Relaxed structures: Fm-3m NaI(110) on Fddd BaAu2P4(001)

2 cells of NaI(110) on 2 of BaAu2P4(001), with [001] along [100]; the film is strained by +2.1% and −1.4% in the plane and +0.2% along its normal. The learned potential PET-MAD placed the film on the substrate, for up to three pairs of terminations. DFT then relaxed up to 6 Å on each side of the interface, with the rest of the substrate held and the rest of the film rigid, and the same atoms of each slab alone.

The interface (20 Au, 10 Ba, 16 I, 16 Na and 40 P atoms), relaxed in r2SCAN+rVV10:
102
Lattice="-3.8524 5.2573 0 -7.1747 -5.2573 0 0 0 57.6" pbc="T T F"
Au -11.014 -0.011 7.088
Au -5.5 -0.011 7.088
P -7.302 -2.954 7.293
P -5.344 -2.332 7.27
P -5.641 2.303 7.293
P -3.683 2.925 7.27
Ba -8.258 -0.003 8.882
Ba -2.744 -0.003 8.882
P -6.936 -3.549 10.636
P -5.746 -1.706 10.636
P -5.275 1.708 10.636
P -4.085 3.551 10.636
Au -9.098 -2.628 10.785
Au -7.436 2.629 10.785
Au -8.27 0 12.492
Au -2.757 0 12.492
P -6.584 -4.333 12.672
P -6.104 -0.924 12.672
P -4.923 0.924 12.672
P -4.443 4.333 12.672
Ba -3.587 -2.629 14.384
Ba -1.926 2.629 14.384
P -6.573 -0.285 16.095
P -1.059 -0.285 16.095
P -9.968 0.285 16.095
P -4.454 0.285 16.095
Au -6.344 -2.629 16.276
Au -4.683 2.629 16.276
Au -3.587 -2.629 17.957
Au -1.926 2.629 17.957
P -9.329 -0.285 18.138
P -3.816 -0.285 18.138
P -7.211 0.285 18.138
P -1.698 0.285 18.138
Ba -6.344 -2.629 19.849
Ba -4.683 2.629 19.849
P -8.861 -0.924 21.561
P -3.348 -0.924 21.561
P -7.679 0.924 21.561
P -2.166 0.924 21.561
Au -5.514 0 21.741
Au 0 0 21.741
Au -6.344 -2.629 23.423
Au -4.683 2.629 23.423
P -8.51 -1.705 23.604
P -2.996 -1.705 23.604
P -8.031 1.704 23.604
P -2.517 1.704 23.604
Ba -5.514 0 25.315
Ba 0 0 25.315
P -4.647 -2.914 27.026
P -8.042 -2.344 27.026
P -2.985 2.344 27.026
P -6.381 2.914 27.026
Au -8.27 0 27.207
Au -2.757 0 27.207
Au -7.222 -5.189 28.894
Au -5.437 -0.024 28.899
P -5.828 2.269 29.025
P -7.417 -2.871 29.078
P -5.277 -2.349 29.093
P -3.774 2.999 29.053
Ba -2.687 -0.548 30.942
Ba -8.163 -0.142 30.851
P -3.768 2.84 31.409
Au -8.787 -3.053 32.099
P -5.495 -2.308 32.087
P -4.987 1.238 32.124
P -6.701 -3.914 32.623
Au -7.141 2.19 32.644
Na -3.484 1.323 34.746
I -5.381 4.011 34.717
I -8.113 0.284 34.896
Na -6.3 -2.269 35.088
Na -10.431 -0.484 37.011
Na -6.746 2.178 37.017
I -8.528 -3.126 37.072
I -4.812 -0.468 37.105
Na -6.735 -1.732 39.304
I -8.644 0.885 39.272
I -4.988 3.432 39.302
Na -3.056 0.792 39.357
I -8.484 -3.098 41.578
Na -10.41 -0.469 41.578
I -4.896 -0.469 41.578
Na -6.822 2.159 41.578
Na -6.69 -1.784 43.839
I -8.616 0.845 43.839
Na -3.103 0.845 43.839
I -5.029 3.474 43.839
I -8.484 -3.098 46.1
Na -10.41 -0.469 46.1
I -4.896 -0.469 46.1
Na -6.822 2.159 46.1
I -8.613 0.844 48.329
I -5.026 3.472 48.329
Na -6.683 -1.785 48.45
Na -3.096 0.844 48.45
Na -10.406 -0.472 50.404
Na -6.819 2.157 50.404
I -8.477 -3.103 50.642
I -4.889 -0.474 50.642

The strained slab of Fm-3m NaI(110) alone (16 I and 16 Na atoms), relaxed in r2SCAN+rVV10:
32
Lattice="-3.8524 5.2573 0 -7.1747 -5.2573 0 0 0 30.24" pbc="T T F"
I -8.659 0.825 7.193
I -5.072 3.454 7.193
Na -6.735 -1.802 7.45
Na -3.148 0.827 7.45
Na -10.455 -0.486 9.378
Na -6.868 2.143 9.378
I -8.53 -3.114 9.526
I -4.943 -0.485 9.526
I -8.665 0.832 11.725
I -5.077 3.46 11.725
Na -6.739 -1.8 11.772
Na -3.152 0.829 11.772
I -8.535 -3.111 13.983
Na -10.462 -0.482 13.983
I -4.948 -0.482 13.983
Na -6.874 2.147 13.983
Na -6.742 -1.796 16.244
I -8.668 0.832 16.244
Na -3.154 0.833 16.244
I -5.081 3.461 16.244
I -8.535 -3.111 18.505
Na -10.462 -0.482 18.505
I -4.948 -0.482 18.505
Na -6.874 2.147 18.505
I -8.665 0.831 20.734
I -5.077 3.46 20.734
Na -6.735 -1.797 20.855
Na -3.148 0.831 20.855
Na -10.458 -0.484 22.809
Na -6.871 2.144 22.809
I -8.529 -3.115 23.047
I -4.941 -0.487 23.047
